Relaxed surfaces of PtSn (P63/mmc)

Miller indices refer to the conventional cell with roughly a = 4.1 Å, c = 5.5 Å. A slab's termination, or an adsorbate's site, needn't be the most stable one. Unless it was free, the lattice is the bulk crystal's, which may come from another functional.

A (10-10) slab with H added as an adsorbate (1 H, 12 Pt and 12 Sn atoms), relaxed in r2SCAN with the first 16 atoms held:
25
Lattice="4.1375 5.4749 0 -4.1375 5.4749 0 0 0 23.8352" pbc="T T F"
Sn 0 4.106 6.017
Sn 0 9.581 6.017
Pt -2.069 5.482 7.172
Pt 2.069 5.482 7.172
Pt -2.069 8.206 7.172
Pt 2.069 8.206 7.172
Sn 0 1.369 8.268
Sn 0 6.844 8.268
Sn -2.069 4.106 9.483
Sn 2.069 4.106 9.483
Pt 0 0 10.668
Pt 0 2.737 10.668
Pt 0 5.475 10.668
Pt 0 8.212 10.668
Sn -2.069 6.844 11.852
Sn 2.069 6.844 11.852
Sn 0.002 4.106 13.057
Sn -0.013 9.581 13.057
Pt 2.063 2.736 14.162
Pt 2.063 5.476 14.162
Pt -2.074 5.479 14.268
Pt 2.064 8.209 14.268
Sn -0.005 1.369 15.397
H -2.072 4.106 15.364
Sn -0.005 6.844 15.397

A (10-10) slab with S added as an adsorbate (12 Pt, 1 S and 12 Sn atoms), relaxed in r2SCAN with the first 16 atoms held:
25
Lattice="4.1375 5.4749 0 -4.1375 5.4749 0 0 0 23.8352" pbc="T T F"
Sn 0 4.106 6.017
Sn 0 9.581 6.017
Pt -2.069 5.482 7.172
Pt 2.069 5.482 7.172
Pt -2.069 8.206 7.172
Pt 2.069 8.206 7.172
Sn 0 1.369 8.268
Sn 0 6.844 8.268
Sn -2.069 4.106 9.483
Sn 2.069 4.106 9.483
Pt 0 0 10.668
Pt 0 2.737 10.668
Pt 0 5.475 10.668
Pt 0 8.212 10.668
Sn -2.069 6.844 11.852
Sn 2.069 6.844 11.852
Sn 0 4.134 13.01
Sn 0 9.404 13.111
Pt -1.957 2.696 14.25
Pt 1.957 2.696 14.25
Pt -2.061 5.444 14.161
Pt 2.061 5.444 14.161
Sn 0 6.838 15.257
Sn 0 0.361 15.824
S 0 2.838 15.764

A (10-10) slab with S added as an adsorbate (12 Pt, 1 S and 12 Sn atoms), relaxed in r2SCAN with the first 16 atoms held:
25
Lattice="4.1375 5.4749 0 -4.1375 5.4749 0 0 0 23.8352" pbc="T T F"
Sn 0 4.106 6.017
Sn 0 9.581 6.017
Pt -2.069 5.482 7.172
Pt 2.069 5.482 7.172
Pt -2.069 8.206 7.172
Pt 2.069 8.206 7.172
Sn 0 1.369 8.268
Sn 0 6.844 8.268
Sn -2.069 4.106 9.483
Sn 2.069 4.106 9.483
Pt 0 0 10.668
Pt 0 2.737 10.668
Pt 0 5.475 10.668
Pt 0 8.212 10.668
Sn -2.069 6.844 11.852
Sn 2.069 6.844 11.852
Sn 0.062 4.106 13.051
Sn -0.064 9.581 13.051
Pt -2.07 2.739 14.147
Pt -2.07 5.473 14.147
Pt 2.068 5.479 14.238
Pt -2.07 8.208 14.238
Sn 0 1.368 15.475
Sn 0 6.845 15.475
S -2.075 4.106 16.083

A (10-10) slab with S added as an adsorbate (12 Pt, 1 S and 12 Sn atoms), relaxed in r2SCAN with the first 16 atoms held:
25
Lattice="4.1375 5.4749 0 -4.1375 5.4749 0 0 0 23.8352" pbc="T T F"
Sn 0 4.106 6.017
Sn 0 9.581 6.017
Pt -2.069 5.482 7.172
Pt 2.069 5.482 7.172
Pt -2.069 8.206 7.172
Pt 2.069 8.206 7.172
Sn 0 1.369 8.268
Sn 0 6.844 8.268
Sn -2.069 4.106 9.483
Sn 2.069 4.106 9.483
Pt 0 0 10.668
Pt 0 2.737 10.668
Pt 0 5.475 10.668
Pt 0 8.212 10.668
Sn -2.069 6.844 11.852
Sn 2.069 6.844 11.852
Sn -0.001 4.124 13.096
Sn -0.001 9.563 13.096
Pt -2.068 2.738 14.153
Pt 2.067 2.738 14.153
Pt -2.071 5.474 14.153
Pt 2.069 5.474 14.153
Sn 0 1.369 15.354
Sn 0 6.844 15.354
S -0.033 1.369 17.608

A (10-10) slab (12 Pt and 12 Sn atoms), relaxed in r2SCAN with the first 16 atoms held:
24
Lattice="4.1375 5.4749 0 -4.1375 5.4749 0 0 0 23.8352" pbc="T T F"
Sn 0 4.106 6.017
Sn 0 9.581 6.017
Pt -2.069 5.482 7.172
Pt 2.069 5.482 7.172
Pt -2.069 8.206 7.172
Pt 2.069 8.206 7.172
Sn 0 1.369 8.268
Sn 0 6.844 8.268
Sn -2.069 4.106 9.483
Sn 2.069 4.106 9.483
Pt 0 0 10.668
Pt 0 2.737 10.668
Pt 0 5.475 10.668
Pt 0 8.212 10.668
Sn -2.069 6.844 11.852
Sn 2.069 6.844 11.852
Sn 0 4.107 13.081
Sn 0 9.581 13.079
Pt -2.07 2.74 14.16
Pt 2.07 2.74 14.16
Pt -2.07 5.471 14.164
Pt 2.07 5.471 14.164
Sn 0 1.369 15.338
Sn 0 6.842 15.34
